Relaxed crystal structures

LaPt2Al2 (P4/nmm), relaxed in PBEsol:
{"group": "P4/nmm", "origin": 2, "cell": {"a": 4.297, "c": 10.336}, "sites": [["La", "2c", 0.25, 0.25, 0.2507], ["Pt", "2a", 0.75, 0.25, 0], ["Pt", "2c", 0.25, 0.25, 0.6325], ["Al", "2b", 0.75, 0.25, 0.5], ["Al", "2c", 0.25, 0.25, 0.874]]}

Pr2Al2Ge (Cmcm), relaxed in r2SCAN:
{"group": "Cmcm", "cell": {"a": 4.106, "b": 26.792, "c": 4.508}, "sites": [["Pr", "4c", 0, 0.0747, 0.25], ["Pr", "4c", 0, 0.705, 0.25], ["Al", "4c", 0, 0.3808, 0.25], ["Al", "4c", 0, 0.4765, 0.25], ["Ge", "4c", 0, 0.8252, 0.25]]}

Pr2Al2Ge (Immm), relaxed in r2SCAN:
{"group": "Immm", "cell": {"a": 9.724, "b": 6.214, "c": 4.033}, "sites": [["Pr", "4f", 0.2209, 0.5, 0], ["Al", "4h", 0, 0.28, 0.5], ["Ge", "2a", 0, 0, 0]]}

Sr2PdAl2 (Immm), relaxed in r2SCAN:
{"group": "Immm", "cell": {"a": 10.32, "b": 5.434, "c": 4.639}, "sites": [["Sr", "4f", 0.1907, 0.5, 0], ["Al", "4h", 0, 0.2407, 0.5], ["Pd", "2a", 0, 0, 0]]}
